Relaxed structures: Pm-3m HoRh(110) on R3m InGaZnO4(11-20)

6 cells of HoRh(110) on 2 of InGaZnO4(11-20), with [1-10] along [2-201]; the film is strained by +3.5% and −1.7% in the plane and −0.9% along its normal. The learned potential PET-MAD placed the film on the substrate, for up to three pairs of terminations. DFT then relaxed up to 6 Å on each side of the interface, with the rest of the substrate held and the rest of the film rigid, and the same atoms of each slab alone.

The interface (22 Ga, 30 Ho, 22 In, 88 O, 30 Rh and 22 Zn atoms), relaxed in r2SCAN+rVV10:
214
Lattice="-3.822 8.5737 0 -11.4659 0 0 0 0 43.2" pbc="T T F"
O -13.31 4.18 7.301
O -7.577 4.18 7.301
O -13.363 7.833 7.331
O -7.63 7.833 7.331
O -11.153 2.14 7.411
O -5.42 2.14 7.411
O -9.683 5.733 7.444
O -3.95 5.733 7.444
In -9.531 3.436 7.559
In -3.798 3.436 7.559
Ga -13.57 6.018 7.572
Ga -7.837 6.018 7.572
Zn -11.1 0.28 7.67
Zn -5.367 0.28 7.67
O -10.439 8.067 8.939
O -4.706 8.067 8.939
O -8.553 2 8.971
O -2.82 2 8.971
In -12.398 3.05 8.972
In -6.665 3.05 8.972
Zn -12.371 8.566 8.953
Zn -6.638 8.566 8.953
O -12.428 6.097 9.116
Ga -10.542 6.088 9.053
O -6.695 6.097 9.116
Ga -4.809 6.088 9.053
O -10.586 4.138 9.285
O -4.853 4.138 9.285
O -11.488 1.94 10.701
O -5.755 1.94 10.701
In -9.554 2.963 10.728
In -3.821 2.963 10.728
O -7.678 4.095 10.695
O -1.945 4.095 10.695
Ga -13.383 6.053 10.733
Ga -7.65 6.053 10.733
O -9.55 6.177 10.71
O -3.817 6.177 10.71
O -13.33 8.072 10.665
O -7.597 8.072 10.665
Zn -15.267 8.552 10.722
Zn -9.534 8.552 10.722
Zn -8.599 0.006 12.358
Zn -2.866 0.006 12.358
O -8.599 1.974 12.358
O -2.866 1.974 12.358
In -12.421 3.033 12.358
In -6.688 3.033 12.358
O -10.51 4.107 12.358
O -4.777 4.107 12.358
O -12.421 6.074 12.358
Ga -10.51 6.055 12.358
O -6.688 6.074 12.358
Ga -4.777 6.055 12.358
O -10.51 8.024 12.358
O -4.777 8.024 12.358
Zn -11.466 0.006 14.013
Zn -5.733 0.006 14.013
O -11.466 1.974 14.013
O -5.733 1.974 14.013
In -9.555 3.033 14.013
In -3.822 3.033 14.013
O -7.644 4.107 14.013
O -1.911 4.107 14.013
Ga -13.377 6.055 14.013
O -9.555 6.074 14.013
Ga -7.644 6.055 14.013
O -3.822 6.074 14.013
O -13.377 8.024 14.013
O -7.644 8.024 14.013
Zn -8.599 0.006 15.668
Zn -2.866 0.006 15.668
O -8.599 1.974 15.668
O -2.866 1.974 15.668
In -12.421 3.033 15.668
In -6.688 3.033 15.668
O -10.51 4.107 15.668
O -4.777 4.107 15.668
O -12.421 6.074 15.668
Ga -10.51 6.055 15.668
O -6.688 6.074 15.668
Ga -4.777 6.055 15.668
O -10.51 8.024 15.668
O -4.777 8.024 15.668
Zn -11.466 0.006 17.323
Zn -5.733 0.006 17.323
O -11.466 1.974 17.323
O -5.733 1.974 17.323
In -9.555 3.033 17.323
In -3.822 3.033 17.323
O -7.644 4.107 17.323
O -1.911 4.107 17.323
Ga -13.377 6.055 17.323
O -9.555 6.074 17.323
Ga -7.644 6.055 17.323
O -3.822 6.074 17.323
O -13.377 8.024 17.323
O -7.644 8.024 17.323
Zn -8.599 0.006 18.978
Zn -2.866 0.006 18.978
O -8.599 1.974 18.978
O -2.866 1.974 18.978
In -12.421 3.033 18.978
In -6.688 3.033 18.978
O -10.51 4.107 18.978
O -4.777 4.107 18.978
O -12.421 6.074 18.978
Ga -10.51 6.055 18.978
O -6.688 6.074 18.978
Ga -4.777 6.055 18.978
O -10.51 8.024 18.978
O -4.777 8.024 18.978
Zn -11.352 0.118 20.49
Ga -7.691 5.986 20.541
O -5.679 1.98 20.641
In -9.565 3.051 20.645
O -9.574 6.017 20.619
O -3.79 5.992 20.619
O -13.334 8.037 20.638
O -7.715 7.987 20.58
Zn -5.774 0.013 20.659
O -11.484 2.042 20.684
In -3.822 3.131 20.686
O -7.634 4.048 20.661
O -1.899 4.127 20.659
Ga -13.351 6.078 20.667
Zn -2.658 0.096 21.87
O -4.683 8.07 22.049
O -6.629 6.008 22.062
Zn -8.573 0.044 22.281
O -8.533 2.038 22.318
O -2.901 1.967 22.303
In -6.556 2.933 22.325
O -10.558 4.058 22.349
Ga -10.495 6.002 22.278
O -12.397 6.114 22.336
Ga -4.748 6.092 22.255
O -10.506 7.992 22.334
In -12.546 3.19 22.392
O -4.753 4.133 22.482
Ga -7.498 6.447 23.581
O -9.253 6.005 23.698
Zn -0.203 0.09 23.771
O -13.562 8.23 23.847
O -6.867 8.139 23.886
O -5.837 1.756 23.972
In -9.652 2.892 23.977
O -11.828 2.1 24.119
O -2 4.345 24.065
O -4.463 6.46 24.071
Ga -12.885 6.36 24.245
Ho -3.688 1.528 24.34
Zn -10.118 8.065 24.3
In -4.107 4.502 24.908
O -7.006 5.591 25.11
Ho -12.262 3.915 25.882
Ho -5.669 7.189 25.879
Ho -9.704 0.112 26.031
Ho -6.662 1.76 26.041
Ho -9.013 5.579 26.024
Rh -0.832 1.135 26.232
Rh -11.394 6.976 26.194
Rh -8.52 8.366 26.419
Rh -9.346 2.847 26.512
Rh -6.211 4.274 26.57
Rh -2.814 6.116 26.581
Ho -2.803 0.892 28.326
Ho -4.551 5.037 28.483
Rh -4.074 7.939 28.528
Rh -8.426 0.825 28.631
Ho -11.037 2.157 28.569
Rh -5.316 2.243 28.626
Rh -2.008 3.653 28.612
Rh -10.417 5.005 28.594
Ho -12.848 6.504 28.616
Rh -7.193 6.514 28.582
Ho -9.787 7.915 28.577
Ho -7.838 3.679 28.657
Ho -10.063 0.086 30.907
Rh -4.33 0.086 30.907
Ho -6.878 1.515 30.907
Rh -1.145 1.515 30.907
Rh -9.426 2.944 30.907
Ho -3.693 2.944 30.907
Ho -11.974 4.373 30.907
Rh -6.241 4.373 30.907
Ho -8.789 5.802 30.907
Rh -3.056 5.802 30.907
Rh -11.337 7.231 30.907
Ho -5.604 7.231 30.907
Ho -2.732 0.802 33.304
Ho -11.013 2.231 33.304
Ho -7.828 3.66 33.304
Ho -4.643 5.089 33.304
Ho -12.924 6.518 33.304
Ho -9.739 7.947 33.304
Rh -8.469 0.8 33.383
Rh -5.284 2.229 33.383
Rh -2.099 3.658 33.383
Rh -10.38 5.087 33.383
Rh -7.195 6.516 33.383
Rh -4.01 7.945 33.383
Rh -4.324 0.087 35.49
Rh -1.139 1.516 35.49
Rh -9.42 2.945 35.49
Rh -6.235 4.374 35.49
Rh -3.05 5.803 35.49
Rh -11.331 7.232 35.49
Ho -10.06 0.087 35.791
Ho -6.875 1.516 35.791
Ho -3.69 2.945 35.791
Ho -11.971 4.374 35.791
Ho -8.786 5.803 35.791
Ho -5.601 7.232 35.791

The strained slab of Pm-3m HoRh(110) alone (30 Ho and 30 Rh atoms), relaxed in r2SCAN+rVV10:
60
Lattice="-3.822 8.5737 0 -11.4659 0 0 0 0 23.04" pbc="T T F"
Ho -10.083 0.061 6.721
Ho -6.898 1.489 6.72
Ho -3.713 2.918 6.72
Ho -11.994 4.347 6.72
Ho -8.809 5.777 6.72
Ho -5.624 7.205 6.72
Rh -4.349 0.059 7.038
Rh -1.164 1.488 7.038
Rh -9.445 2.918 7.038
Rh -6.261 4.345 7.038
Rh -3.075 5.775 7.038
Rh -11.357 7.205 7.038
Rh -8.491 0.775 9.126
Rh -5.306 2.203 9.126
Rh -2.121 3.632 9.126
Rh -10.402 5.062 9.126
Rh -7.217 6.49 9.126
Rh -4.032 7.919 9.126
Ho -2.757 0.775 9.161
Ho -11.038 2.204 9.161
Ho -7.853 3.633 9.161
Ho -4.668 5.062 9.161
Ho -12.949 6.49 9.161
Ho -9.764 7.92 9.161
Ho -10.083 0.06 11.517
Rh -4.35 0.06 11.517
Ho -6.898 1.489 11.517
Rh -1.165 1.489 11.517
Rh -9.446 2.918 11.517
Ho -3.713 2.918 11.517
Ho -11.994 4.347 11.517
Rh -6.261 4.347 11.517
Ho -8.809 5.776 11.517
Rh -3.076 5.776 11.517
Rh -11.357 7.205 11.517
Ho -5.624 7.205 11.517
Ho -2.753 0.776 13.915
Ho -11.034 2.205 13.915
Ho -7.849 3.634 13.915
Ho -4.664 5.062 13.915
Ho -12.945 6.492 13.915
Ho -9.76 7.92 13.915
Rh -8.489 0.774 13.994
Rh -5.304 2.203 13.994
Rh -2.119 3.631 13.994
Rh -10.4 5.061 13.994
Rh -7.215 6.489 13.994
Rh -4.03 7.918 13.994
Rh -4.344 0.061 16.1
Rh -1.159 1.49 16.1
Rh -9.44 2.918 16.1
Rh -6.255 4.348 16.1
Rh -3.07 5.776 16.1
Rh -11.351 7.205 16.1
Ho -10.081 0.061 16.402
Ho -6.896 1.49 16.402
Ho -3.711 2.919 16.402
Ho -11.992 4.348 16.402
Ho -8.807 5.777 16.402
Ho -5.622 7.206 16.402
